Relaxed structures: CrIr on amorphous ZrO2

The learned potential PET-MAD made the oxide and the electrode by melting and quenching. DFT then relaxed the atoms toward forces of 0.1 eV/Å.

A periodic stack of oxide and electrode (Cr47Ir46O84Zr42), relaxed in r2SCAN:
219
Lattice="10.5 0 0 0 10.5 0 0 0 26.237" pbc="T T T"
Zr 1.263 5.881 0.257
O 3.425 7.127 0.294
Zr 9.567 9.163 0.602
Zr 10.232 2.183 0.724
O 8.249 7.411 0.788
O 3.53 0.14 0.933
Zr 6.982 0.906 0.999
O 0.676 4.074 0.997
O 0.439 0.192 1.133
O 5.371 2.485 1.177
O 0.412 7.582 1.184
O 8.154 2.626 1.387
O 5.36 8.371 1.504
O 7.939 9.714 1.739
Zr 6.883 4.233 1.806
O 5.096 5.459 1.773
O 2.755 2.35 1.963
O 2.28 5.814 2.168
O 2.684 8.618 2.337
Zr 2.054 0.017 2.406
Zr 7.185 7.819 2.386
Zr 4.045 7.067 2.593
O 0.076 2.3 2.82
O 7.826 5.714 2.767
O 6.085 0.723 2.947
Zr 1.538 3.9 2.994
Zr 4.534 2.215 3.222
Zr 1.078 7.422 3.214
O 0.187 5.482 3.47
O 6.133 3.533 3.635
O 0.641 9.448 3.608
O 8.734 7.918 3.766
O 5.694 7.37 3.86
O 3.092 0.698 4.05
O 8.732 0.439 4.131
O 3.393 3.789 4.064
O 2.8 7.088 4.355
Zr 9.014 5.932 4.465
O 8.743 3.911 4.749
Zr 9.798 2.153 4.754
Zr 6.741 0.418 4.85
O 1.071 3.195 4.952
Zr 9.729 9.337 5.13
O 5.111 1.727 5.294
O 0.238 7.392 5.268
O 5.225 9.581 5.403
O 7.177 5.87 5.538
Zr 6.744 3.841 5.637
O 7.66 9.2 5.777
O 7.697 1.955 5.93
Zr 6.09 7.633 5.891
Zr 3.643 0.185 5.968
O 10.477 0.595 6.029
Zr 2.854 3.58 6.038
Zr 2.226 7.136 6.309
O 4.885 4.158 6.588
O 2.039 5.213 6.624
O 2.384 9.245 6.608
O 4.328 7.24 6.703
O 2.523 1.725 6.842
Cr 7.999 9.523 7.629
Cr 8.044 1.612 7.722
Cr 9.82 0.423 7.754
Cr 5.356 4.089 8.332
Ir 7.825 4.315 8.305
Ir 10.352 8.149 8.403
Ir 7.813 7.377 8.53
Cr 2.257 9.038 8.508
Cr 1.862 1.66 8.578
Ir 4.983 8.058 8.587
Ir 9.975 2.729 8.784
Cr 9.871 5.679 9.099
Cr 6.411 10.221 9.106
Ir 1.713 4.05 9.369
Ir 1.842 6.717 9.371
Ir 3.927 10.462 9.398
Ir 3.907 2.653 9.508
Ir 6.617 2.149 9.575
Cr 0.822 10.293 9.599
Ir 6.229 5.826 9.699
Cr 3.833 5.239 10.028
Ir 8.859 9.442 10.059
Cr 8.94 1.395 10.54
Cr 3.753 7.962 10.649
Ir 8.591 4.02 10.796
Ir 6.423 8.245 10.789
Cr 0.453 8.021 10.904
Cr 0.481 2.682 11.113
Cr 5.743 3.913 11.129
Cr 0.3 5.183 11.066
Ir 8.61 6.694 11.131
Ir 2.344 1.085 11.232
Cr 6.957 0.162 11.462
Cr 4.852 1.795 11.65
Cr 3.175 3.703 11.629
Cr 10.311 0.199 11.742
Ir 2.428 6.448 11.985
Cr 1.94 9.152 12.043
Ir 4.464 9.85 11.976
Ir 5.125 6.208 12.128
Cr 7.116 2.316 12.3
Cr 8.565 8.879 12.439
Ir 7.311 4.76 12.986
Ir 9.428 3.003 13.051
Ir 1.333 4.117 13.203
Ir 0.049 6.528 13.168
Cr 6.334 8.65 13.243
Cr 8.704 0.786 13.355
Cr 3.502 1.708 13.484
Ir 4.972 3.842 13.542
Ir 1.057 1.332 13.638
Cr 4.003 7.89 13.676
Ir 5.959 0.571 13.822
Ir 8.162 6.957 13.902
Ir 0.111 9.313 13.894
Cr 3.368 5.585 14.058
Cr 1.887 7.748 14.21
Ir 3.213 10.067 14.547
Cr 9.357 4.785 14.732
Ir 5.732 6.353 14.739
Ir 7.093 2.786 14.859
Ir 8.066 9.438 14.858
Cr 0.329 3.049 15.28
Ir 2.985 3.368 15.284
Ir 1.31 5.614 15.465
Cr 9.888 7.274 15.726
Ir 10.021 0.636 15.781
Ir 5.499 9.035 15.765
Cr 4.749 1.542 16
Cr 2.003 1.149 16.121
Ir 3.356 7.273 16.198
Cr 7.628 7.498 16.213
Cr 1.244 9.067 16.221
Cr 5.048 4.248 16.316
Ir 7.473 4.959 16.404
Ir 7.087 0.661 16.547
Cr 8.704 2.705 16.734
Ir 10.003 4.833 17.143
Cr 3.384 9.969 17.061
Cr 5.807 6.648 17.239
Cr 6.22 2.852 17.463
Cr 1.055 7.183 17.516
Ir 9.48 9.075 17.481
Ir 2.096 4.509 17.648
Cr 3.311 2.167 17.679
Ir 0.456 2.396 17.671
Cr 1.01 0.019 17.966
Cr 5.136 0.296 18.041
Cr 4.261 5.396 17.972
Cr 8.738 0.936 18.216
Ir 8.609 6.682 18.247
Ir 6.821 8.855 18.171
Ir 4.276 8.229 18.444
O 6.553 3.181 19.226
O 1.164 7.097 19.629
O 3.069 1.985 19.698
O 4.628 4.981 19.733
O 1.266 10.157 19.773
O 8.371 5.244 19.883
O 5.143 0.604 19.954
O 8.171 1.249 19.96
O 1.991 4.643 20.043
Zr 0.028 5.321 20
Zr 6.432 6.16 20.042
Zr 10.338 8.685 20.007
O 6.628 8.393 20.204
Zr 4.899 2.831 20.381
O 10.302 3.228 20.447
Zr 3.153 6.522 20.401
Zr 3.228 10.132 20.415
Zr 8.192 3.218 20.572
Zr 6.887 10.273 20.928
O 8.799 9.432 21.045
Zr 1.749 2.77 21.093
O 6.522 4.39 21.42
O 5.076 6.804 21.426
O 2.834 8.441 21.478
O 3.589 3.467 21.839
O 2.345 0.869 22.036
O 5.974 1.98 22.018
O 10.259 5.593 21.972
O 0.258 8.263 22.181
O 2.767 5.981 22.319
O 5.319 9.74 22.379
O 8.607 3.031 22.607
Zr 9.136 9.107 23.038
O 7.599 0.118 23.062
O 1.272 3.384 23.07
Zr 5.479 7.774 23.081
Zr 1.942 7.673 23.244
O 7.543 7.728 23.186
O 10.22 0.401 23.428
Zr 6.433 3.885 23.37
Zr 3.037 4.383 23.62
Zr 10.028 4.631 23.703
Zr 5.502 0.863 23.775
O 7.958 5.133 23.799
O 5.016 5.325 23.859
Zr 1.713 0.54 23.971
Zr 8.729 1.608 24.098
O 3.791 8.158 24.109
O 4.413 2.695 24.263
O 1.619 5.879 24.438
O 6.864 2.242 24.634
O 1.48 9.188 24.56
O 3.709 0.322 24.68
O 9.21 8.527 24.998
O 9.783 3.019 25.083
Zr 7.96 6.728 25.134
O 5.903 7.461 25.23
O 9.858 5.838 25.37
O 1.639 1.816 25.586
O 5.965 10.426 25.715
O 3.253 4.362 25.82
O 8.824 0.681 26.034
Zr 4.84 5.744 25.977
Zr 4.293 9.042 26.048
Zr 3.557 2.09 26.189
O 6.81 5.075 26.151

A periodic stack of oxide and electrode (Cr47Ir46O84Zr42), relaxed in r2SCAN:
219
Lattice="10.5 0 0 0 10.5 0 0 0 26.5345" pbc="T T T"
Zr 1.783 3.197 0.08
O 5.348 9.594 0.137
O 2.602 1.242 0.348
Zr 6.303 5.407 0.534
Zr 6.709 0.559 0.7
Zr 8.845 2.928 0.688
O 0.099 4.251 0.957
O 2.301 6.044 1.239
Zr 1.294 8.061 1.343
O 9.989 6.784 1.466
Zr 8.439 8.323 1.456
O 8.073 4.73 1.589
O 7.197 2.344 1.744
O 9.992 1.799 1.808
O 2.782 9.544 1.904
O 10.221 9.312 1.954
O 5.107 0.903 2.062
O 2.709 3.19 2.086
O 5.273 4.638 2.141
O 7.733 10.233 2.319
Zr 3.124 1.206 2.385
O 7.161 7.36 2.534
Zr 10.057 5.172 2.808
Zr 3.299 5.104 2.946
Zr 9.687 0.444 3.174
Zr 6.832 3.746 3.226
O 4.223 6.846 3.316
O 1.601 7.59 3.317
O 1.264 0.72 3.401
O 5.337 9.159 3.475
Zr 3.395 8.712 3.719
O 1.237 4.69 3.778
O 8.823 4.023 3.959
Zr 6.129 0.437 4.101
O 5.47 2.562 4.102
O 3.618 0.339 4.258
O 8.113 1.401 4.348
O 6.632 5.504 4.388
O 9.656 6.579 4.364
Zr 6.239 7.569 4.353
O 7.284 9.341 4.953
O 10.148 9.761 5.042
O 3.54 4.571 5.051
O 0.241 2.173 5.327
Zr 0.746 7.607 5.251
Zr 1.721 0.491 5.35
O 2.251 8.989 5.449
Zr 8.298 5.427 5.541
Zr 1.465 3.899 5.741
O 2.731 2.262 5.822
O 4.675 7.49 5.754
Zr 4.713 2.701 5.982
O 5.644 0.949 6.099
Zr 8.87 2.312 6.06
O 7.239 3.619 6.147
O 1.813 6.132 6.105
O 7.699 7.284 6.234
O 9.922 4.403 6.372
Zr 8.647 9.212 6.444
Zr 3.784 6.065 6.716
O 8.287 0.597 7.011
O 10.379 8.08 7.024
O 4.961 4.374 7.183
Cr 6.774 4.541 7.808
Cr 7.312 6.593 7.948
Ir 1.443 1.105 8.155
Cr 9.51 4.585 8.164
Ir 3.566 10.072 8.253
Ir 5.55 1.211 8.464
Ir 1.763 3.695 8.779
Cr 0.198 8.407 8.834
Ir 6.132 9.027 8.81
Cr 7.969 0.8 8.881
Ir 9.832 2.483 9.005
Cr 4.52 3.83 9.072
Ir 5.481 6.409 9.387
Cr 10.301 0.041 9.454
Cr 3.38 1.827 9.512
Ir 7.357 3.145 9.514
Ir 2.954 5.824 9.518
Ir 0.285 5.927 9.511
Cr 3.746 8.171 9.649
Ir 8.553 8.286 9.596
Ir 8.049 5.725 10.102
Cr 1.948 10.204 10.182
Cr 4.723 10.32 10.432
Cr 1.154 2.091 10.743
Cr 7.212 10.231 10.718
Cr 5.961 1.704 10.963
Ir 1.633 7.705 10.957
Cr 3.432 3.721 11.212
Ir 9.887 4.008 11.166
Ir 5.774 4.475 11.178
Cr 5.646 8.075 11.202
Ir 9.126 1.386 11.326
Cr 1.549 5.083 11.424
Ir 10.181 9.35 11.505
Cr 9.696 6.798 11.729
Ir 3.248 1.286 12.012
Cr 3.667 8.76 11.996
Ir 3.892 6.218 12.119
Ir 7.811 8.58 12.354
Ir 7.68 3.4 12.482
Cr 0.92 0.704 12.635
Cr 7.554 6.083 12.601
Ir 1.455 3.211 12.957
Ir 5.481 10.205 12.973
Ir 5.269 2.523 13.23
Cr 1.28 8.771 13.186
Cr 7.516 0.954 13.323
Ir 1.233 6.346 13.456
Cr 5.716 4.999 13.634
Ir 9.508 4.836 13.731
Ir 5.733 7.599 13.723
Ir 9.711 2.189 13.824
Ir 9.622 9.973 14.062
Ir 3.083 10.052 14.128
Ir 3.26 4.716 14.254
Ir 9.222 7.437 14.265
Cr 3.294 7.465 14.357
Cr 7.307 9.448 14.718
Cr 7.339 2.614 14.813
Ir 3.213 2.12 14.855
Cr 7.372 5.457 15.118
Ir 0.984 0.776 15.266
Cr 5.605 0.892 15.306
Cr 1.008 3.597 15.398
Cr 0.991 8.462 15.442
Ir 5.22 3.635 15.721
Cr 4.821 6.351 15.667
Cr 10.4 5.991 15.776
Cr 4.896 9.059 15.798
Cr 8.868 1.028 15.894
Cr 2.05 5.912 15.977
Cr 7.061 7.584 15.969
Ir 9.112 3.702 16.188
Cr 3.146 0.153 16.522
Cr 2.8 8.113 16.728
Cr 9.516 8.361 16.676
Cr 2.582 3.396 16.99
Ir 6.887 2.131 17.179
Ir 7.268 9.954 17.221
Ir 0.385 2.107 17.458
Ir 6.185 5.551 17.537
Ir 8.828 6.008 17.521
Ir 0.91 9.961 17.534
Cr 0.522 4.663 17.801
Ir 3.538 5.607 17.845
Cr 0.848 7.442 17.799
Cr 5.095 7.846 17.837
Ir 5.001 0.572 17.89
Ir 4.767 3.312 18.261
Cr 7.358 7.711 18.307
Ir 2.65 1.471 18.47
Cr 8.807 2.115 18.616
Cr 9.2 0.173 18.652
O 4.144 8.692 19.264
O 0.592 4.719 19.654
O 1.1 7.572 19.663
O 7.725 8.189 19.979
Zr 2.307 5.848 20.073
O 5.431 2.972 20.209
O 8.547 2.822 20.364
O 9.331 10.073 20.43
Zr 9.706 7.941 20.532
Zr 5.822 8.8 20.459
Zr 2.518 9.245 20.743
Zr 3.586 2.445 20.87
O 8.758 6.018 21.088
Zr 9.854 4.281 21.21
O 2.821 4.255 21.335
O 3.183 7.207 21.308
O 6.599 0.015 21.364
O 2.38 0.822 21.579
O 5.947 7.159 21.643
Zr 6.796 2.831 21.669
O 0.938 8.774 21.906
O 4.276 9.387 21.907
O 0.664 5.913 22.15
Zr 8.436 10.255 22.343
O 4.935 2.007 22.482
O 9.035 8.308 22.481
O 0.416 3.27 22.675
O 8.414 3.96 22.709
O 6.036 4.339 22.809
Zr 7.508 5.938 22.788
Zr 4.365 7.294 23.008
O 9.955 0.751 23.245
O 7.476 1.563 23.157
Zr 5.405 0.132 23.298
Zr 1.941 4.732 23.271
Zr 1.452 1.307 23.435
Zr 0.331 7.562 23.557
O 2.774 2.862 23.783
O 7.038 9.56 23.842
O 3.901 5.318 23.916
O 2.312 7.052 23.914
O 9.206 6.289 24.025
O 6.234 6.806 24.053
Zr 9.088 2.499 24.184
Zr 4.798 3.374 24.411
O 4.586 8.878 24.365
O 2.317 10.383 24.39
O 4.957 1.212 25.008
O 1.219 5.025 25.224
O 0.462 2.242 25.262
O 8.938 4.078 25.446
Zr 6.413 8.299 25.434
O 0.201 7.649 25.646
O 6.176 4.011 25.722
Zr 3.049 6.231 25.834
O 8.102 1.607 25.87
Zr 9.758 5.859 26.024
Zr 3.452 10.061 26.024
O 3.511 4.057 26.077
O 2.625 8.229 26.313
O 4.977 6.742 26.351
O 7.768 6.843 26.422
O 7.831 9.427 26.427

A periodic stack of oxide and electrode (Cr47Ir46O84Zr42), relaxed in r2SCAN:
219
Lattice="10.5 0 0 0 10.5 0 0 0 26.2502" pbc="T T T"
O 5.143 2.392 0.049
Zr 7.29 9.434 0.042
O 2.606 2.11 0.12
O 5.346 5.297 0.064
Zr 3.63 4.037 0.221
O 9.199 3.2 0.333
Zr 7.244 2.111 0.357
O 1.387 8.231 0.592
O 0.547 0.733 0.838
O 9.295 8.767 0.805
O 8.348 0.536 1.022
O 5.836 0.292 1.145
O 2.659 5.633 1.11
O 7.654 5.921 1.186
Zr 5.58 6.753 1.449
O 3.142 10.351 1.445
O 10.4 5.82 1.699
O 0.966 3.313 1.768
O 4.205 8.123 1.82
O 6.889 8.37 1.896
Zr 2.206 1.624 2.239
O 7.166 3.037 2.161
O 3.63 3.464 2.325
Zr 8.894 7.121 2.345
Zr 9.362 3.795 2.35
Zr 9.727 10.45 2.406
Zr 2.148 8.614 2.474
Zr 1.951 4.897 2.944
Zr 5.14 9.783 2.884
O 10.374 8.477 3.068
O 1.293 0.016 3.194
Zr 5.458 2.532 3.238
O 5.542 5.973 3.24
O 9.703 1.951 3.266
O 3.938 1.108 3.417
O 8.398 5.218 3.47
O 2.115 6.85 3.45
O 6.357 0.751 3.818
O 3.56 9.217 4.039
O 0.171 4.323 4.096
O 8.821 10.143 4.254
O 1.92 2.22 4.407
O 8.492 7.342 4.514
O 6.076 8.76 4.534
Zr 6.298 6.786 4.833
O 5.427 3.395 4.924
O 2.773 4.947 4.89
Zr 2.464 0.136 5.087
O 1.559 8.758 5.131
Zr 10.457 2.351 5.216
Zr 9.272 5.396 5.319
Zr 10.049 8.75 5.263
Zr 7.168 10.208 5.456
Zr 2.515 6.97 5.591
O 8.74 3.417 5.694
O 0.301 6.685 5.741
O 0.413 0.41 5.836
O 4.63 6.757 5.984
Zr 3.116 3.339 6.076
O 7.25 5.58 6.232
O 6.929 1.501 6.342
O 3.367 1.303 6.527
O 1.134 3.389 6.621
Zr 6.736 3.491 6.616
O 8.53 9.046 6.618
O 4.696 3.917 7.184
Cr 4.818 7.186 7.793
Ir 0.578 6.521 7.851
Ir 0.638 10.264 7.896
Ir 2.6 8.381 7.974
Cr 7.131 0.91 8.083
Cr 7.304 6.02 8.192
Ir 5.351 9.545 8.173
Cr 3.498 0.56 8.282
Cr 8.334 9.695 8.343
Cr 1.146 3.914 8.42
Ir 9.342 4.545 8.653
Ir 9.208 1.926 8.806
Cr 4.103 4.398 8.842
Cr 2.706 6.17 9.222
Ir 6.951 3.616 9.35
Cr 6.839 7.854 9.338
Ir 5.266 1.572 9.445
Ir 1.365 1.787 9.474
Cr 0.229 8.273 9.546
Cr 5.702 5.877 9.73
Ir 2.121 9.888 10.042
Ir 4.158 8.117 10.078
Cr 10.105 10.495 10.089
Ir 0.39 5.658 10.301
Cr 7.769 0.957 10.616
Cr 6.112 10.005 10.566
Ir 2.393 3.827 10.676
Ir 8.225 6.057 10.68
Cr 4.844 3.54 10.833
Cr 10.083 3.259 10.871
Ir 8.508 8.742 10.898
Cr 3.47 1.462 11.128
Ir 1.897 7.574 11.332
Cr 8.056 3.107 11.515
Ir 3.907 5.848 11.556
Ir 6.059 7.664 11.877
Ir 1.254 1.791 12.141
Ir 5.761 1.659 12.207
Ir 6.427 4.907 12.205
Cr 0.27 9.534 12.156
Ir 10.062 7.078 12.403
Cr 2.54 9.862 12.393
Ir 9.304 0.952 12.481
Cr 4.887 9.896 12.601
Ir 0.846 4.585 12.74
Ir 7.291 9.937 12.944
Cr 3.746 7.853 12.997
Cr 8.915 4.828 13.135
Ir 4.084 3.753 13.202
Cr 3.53 1.361 13.472
Cr 7.752 7.078 13.462
Cr 2.375 6.014 13.65
Cr 10.01 2.809 13.801
Ir 7.354 2.864 13.967
Cr 5.115 5.973 14.051
Ir 1.382 8.135 14.217
Ir 9.355 8.958 14.31
Ir 1.033 0.309 14.354
Ir 5.824 8.415 14.549
Ir 1.917 2.79 14.55
Cr 3.506 9.784 14.614
Cr 7.088 5.25 14.741
Ir 5.726 0.795 14.787
Cr 9.935 6.297 14.788
Cr 8.634 0.863 14.915
Cr 3.612 7.553 15.342
Cr 5.255 3.339 15.431
Cr 8.928 3.845 15.648
Cr 0.632 4.557 15.626
Ir 3.242 4.963 15.607
Ir 7.813 7.295 15.988
Cr 3.608 1.24 16.238
Cr 10.481 1.925 16.287
Cr 7.411 9.764 16.297
Cr 5.443 6.453 16.47
Cr 1.223 6.918 16.527
Ir 2.088 9.283 16.507
Cr 10.191 9.783 16.469
Ir 7.261 2.049 16.662
Ir 4.86 9.493 16.697
Ir 2.078 3.008 17.131
Ir 7.103 4.747 17.146
Ir 9.613 5.773 17.309
Cr 4.913 1.799 17.538
Cr 9.356 3.231 17.676
Ir 4.536 4.39 17.75
Cr 1.818 5.3 17.797
Ir 3.537 7.283 17.819
Ir 1.246 0.719 17.925
Ir 9.03 0.626 18.048
Ir 9.073 8.304 18.021
Cr 6.604 8.367 18.029
Cr 6.597 0.082 18.425
O 5.044 0.949 19.343
O 1.602 5.257 19.653
Zr 4.073 9.316 19.687
O 2.173 10.048 19.681
O 4.442 4.349 19.842
O 6.355 9.242 19.815
O 10.016 8.254 19.962
O 7.077 3.291 20.084
Zr 3.408 6.075 20.214
Zr 0.307 10.216 20.393
Zr 5.203 2.662 20.575
O 9.56 4.531 20.633
Zr 0.198 6.354 20.656
O 4.556 7.67 20.85
Zr 7.999 8.399 20.789
O 6.943 6.41 20.877
O 0.936 1.583 21.193
Zr 7.659 4.558 21.408
O 1.859 7.297 21.416
O 8.888 10.129 21.649
O 3.699 2.326 21.923
Zr 0.083 3.205 21.864
O 9.244 7.069 22.035
O 3.717 9.952 22.024
O 5.968 3.796 22.317
O 0.906 5.005 22.262
O 3.882 5.525 22.252
O 1.121 9.813 22.29
O 6.397 1.052 22.478
Zr 5.535 6.718 22.475
O 8.819 2.737 22.622
O 6.862 8.53 22.645
Zr 2.396 0.971 22.746
Zr 2.255 8.291 23.19
Zr 8.408 0.778 23.267
Zr 5.315 9.829 23.301
Zr 2.466 4.699 23.51
O 7.241 5.866 23.486
O 4.32 7.967 23.498
O 1.383 2.728 23.571
Zr 5.558 2.586 23.864
Zr 8.756 7.515 23.936
O 4.194 1.008 24.09
O 4.035 3.834 24.447
O 2.304 6.502 24.408
O 0.329 7.98 24.403
O 10.116 1.099 24.628
O 8.749 9.503 24.558
O 2.143 10.039 24.619
O 7.032 0.85 24.887
O 7.086 3.453 24.966
O 9.455 5.961 25.171
O 5.319 9.461 25.319
O 7.207 7.524 25.43
O 1.52 4.382 25.488
Zr 7.461 5.354 25.527
Zr 0.231 9.733 25.527
Zr 0.563 2.532 25.813
Zr 0.919 6.404 26.003
Zr 4.168 0.485 26.109

A periodic stack of oxide and electrode (Cr47Ir46O84Zr42), relaxed in r2SCAN:
219
Lattice="10.5 0 0 0 10.5 0 0 0 26.4055" pbc="T T T"
Zr 0.631 7.414 0.146
Zr 7.277 8.739 0.057
O 6.074 4.007 0.185
O 8.185 0.07 0.301
Zr 6.871 1.805 0.287
Zr 7.863 5.358 0.338
O 8.691 3.189 0.378
Zr 4.015 10.129 0.423
Zr 4.5 5.482 0.524
O 2.601 6.306 0.782
O 10.462 1.366 1.095
O 8.334 7.327 1.245
O 2.665 1.026 1.381
O 5.194 1.256 1.429
O 3.543 3.985 1.507
O 0.06 9.145 1.46
O 5.804 9.166 1.549
O 0.518 3.837 1.603
O 3.15 9.091 2.043
O 0.36 6.62 2.06
O 5.309 6.268 2.235
O 7.595 1.775 2.305
O 8.027 4.683 2.293
Zr 1.876 5.202 2.335
Zr 9.296 2.886 2.446
Zr 1.16 0.076 2.509
Zr 3.766 2.249 2.716
Zr 6.562 0.043 3.054
Zr 9.438 7.795 3.071
Zr 4.285 7.921 3.229
O 8.366 9.569 3.338
O 10.297 1.316 3.583
Zr 6.586 5.255 3.63
O 2.849 6.404 3.719
O 2.498 3.779 3.818
O 5.101 1.224 3.95
O 5.116 3.757 3.927
O 2.357 1.18 3.987
O 7.827 6.842 4.08
O 0.373 9.182 4.111
O 5.803 8.927 4.163
O 10.162 3.844 4.285
O 10.337 6.641 4.835
O 3.16 8.825 4.818
O 7.511 1.025 4.948
Zr 1.113 2.558 4.916
O 5.314 6.352 4.961
Zr 9.262 0.075 5.083
O 7.543 4.043 5.054
Zr 3.674 4.909 5.307
Zr 6.056 2.461 5.356
Zr 1.465 7.802 5.457
Zr 6.714 7.752 5.737
Zr 9.254 5.151 5.767
O 8.446 8.956 6.111
O 10.285 1.601 6.182
O 2.242 3.588 6.292
O 2.708 6.374 6.263
Zr 3.758 10.087 6.302
O 4.879 1.221 6.491
O 5.02 3.865 6.566
O 7.821 6.286 6.626
O 5.396 8.951 6.716
Cr 9.374 9.293 7.669
Ir 1.361 9.482 7.726
Cr 10.183 0.817 7.823
Ir 0.093 7.114 8.044
Cr 1.795 3.842 8.058
Ir 2.828 7.163 8.181
Cr 5.188 3.808 8.446
Ir 10.099 4.658 8.517
Cr 5.199 8.64 8.505
Ir 7.691 0.596 8.649
Ir 5.04 1.07 8.59
Ir 7.912 6.438 8.644
Ir 2.329 1.219 8.811
Ir 5.2 6.14 8.76
Cr 3.409 9.444 9.289
Cr 7.291 4.277 9.475
Cr 2.744 5.066 9.624
Ir 8.954 2.558 9.694
Cr 0.918 2.948 9.872
Cr 3.721 2.918 9.868
Cr 1.198 8.134 9.891
Ir 8.46 8.859 9.93
Ir 0.298 0.095 10.145
Cr 6.187 9.919 10.12
Cr 9.844 6.753 10.337
Cr 6.302 2.29 10.353
Cr 6.373 7.496 10.402
Ir 3.786 7.307 10.621
Cr 4.211 0.672 10.937
Cr 8.408 0.547 11.04
Ir 5.159 4.674 11.041
Cr 2.242 1.354 11.528
Ir 7.665 5.765 11.468
Cr 2.066 3.863 11.646
Ir 9.977 4.491 11.574
Ir 2.343 9.305 11.705
Ir 1.615 6.272 11.754
Cr 7.762 3.097 11.926
Cr 4.868 9.125 11.889
Ir 10.2 1.96 11.999
Cr 10.102 8.902 11.966
Cr 4.609 2.572 12.295
Ir 6.409 0.651 12.512
Cr 7.684 8.592 12.506
Cr 5.542 6.761 12.552
Cr 9.719 6.785 12.682
Cr 3.427 7.452 13.266
Ir 1.03 0.263 13.446
Ir 3.721 4.848 13.369
Ir 8.889 0.18 13.52
Cr 2.296 2.635 13.528
Ir 6.306 4.54 13.511
Ir 3.755 0.363 13.609
Cr 0.905 4.748 13.764
Cr 7.431 6.839 13.891
Ir 1.09 8.128 13.861
Ir 8.956 4.763 14.189
Ir 5.532 8.939 14.151
Ir 7.507 2.372 14.358
Ir 10.472 2.506 14.619
Ir 4.686 2.528 14.91
Cr 4.928 6.475 15.041
Cr 9.684 7.096 15.031
Ir 2.292 6.101 15.19
Ir 7.887 8.961 15.192
Cr 2.146 1.183 15.508
Ir 3.318 8.573 15.495
Ir 10.448 9.784 15.636
Cr 8.565 0.833 15.923
Cr 4.047 4.519 16.044
Cr 1.943 3.515 16.053
Cr 0.106 5.088 16.154
Ir 6.544 3.981 16.27
Ir 7.363 6.572 16.297
Ir 4.313 0.262 16.4
Cr 6.458 1.35 16.411
Cr 8.993 3.324 16.438
Cr 1.008 7.676 16.564
Cr 5.758 8.326 16.731
Cr 0.064 1.514 17.086
Cr 9.202 8.002 17.136
Ir 1.925 9.882 17.349
Ir 5.144 5.986 17.608
Ir 7.37 9.93 17.644
Ir 2.457 5.709 17.708
Ir 2.443 1.905 17.832
Cr 3.533 8.029 17.92
Cr 7.804 2.203 17.964
Cr 9.752 10.201 18.034
Ir 8.247 4.92 18.067
Ir 0.467 3.7 18.198
Ir 10.46 6.41 18.298
Cr 5.463 8.646 18.816
Zr 1.25 8.56 19.74
O 7.294 2.165 19.835
O 10.164 10.041 19.785
O 3.175 1.683 19.902
O 5.991 7.247 19.91
O 3.398 8.176 20.098
O 5.724 10.079 20.119
O 8.261 5.561 20.215
O 1.057 3.407 20.297
Zr 7.793 0.211 20.438
O 0.135 6.978 20.435
Zr 0.797 1.297 20.546
Zr 6.975 3.936 20.646
O 4.986 4.453 20.553
Zr 10.393 4.998 20.865
Zr 4.279 6.494 20.977
O 1.921 10.116 21.005
Zr 3.958 10.444 20.998
Zr 3.22 3.324 21.124
Zr 7.59 7.197 21.174
O 2.615 5.325 21.269
O 9.434 1.313 21.411
O 8.308 9.014 21.498
O 8.883 3.979 21.965
O 4.23 1.444 22.327
O 1.73 2.122 22.287
O 5.995 6.521 22.322
O 7.009 0.645 22.399
O 6.559 3.286 22.511
O 0.571 5.229 22.802
O 4.527 9.396 22.786
O 8.787 6.87 22.85
O 3.519 7.105 22.963
Zr 8.465 2.065 23.094
O 3.709 3.831 23.089
O 0.677 8.94 23.176
Zr 9.224 8.914 23.418
Zr 2.421 5.428 23.612
Zr 5.485 0.496 23.799
Zr 9.3 5.181 23.883
O 9.24 0.323 24.136
Zr 2.656 2.08 24.101
Zr 2.498 8.778 24.074
Zr 5.414 7.363 24.219
O 9.664 3.2 24.321
Zr 5.691 3.812 24.257
O 7.009 8.641 24.337
O 7.434 4.994 24.607
O 3.308 0.169 24.704
O 7.057 2.077 24.666
O 4.466 5.488 24.832
O 1.645 6.915 24.798
O 4.603 2.251 24.913
O 1.898 3.878 25.03
O 0.992 1.422 25.182
O 4.136 8.334 25.455
O 9.481 8.451 25.464
O 5.825 10.49 25.767
O 9.809 5.6 25.852
O 1.526 9.235 25.897
Zr 10.226 10.44 26.007
Zr 0.258 3.1 26.07
O 6.3 6.789 26.127
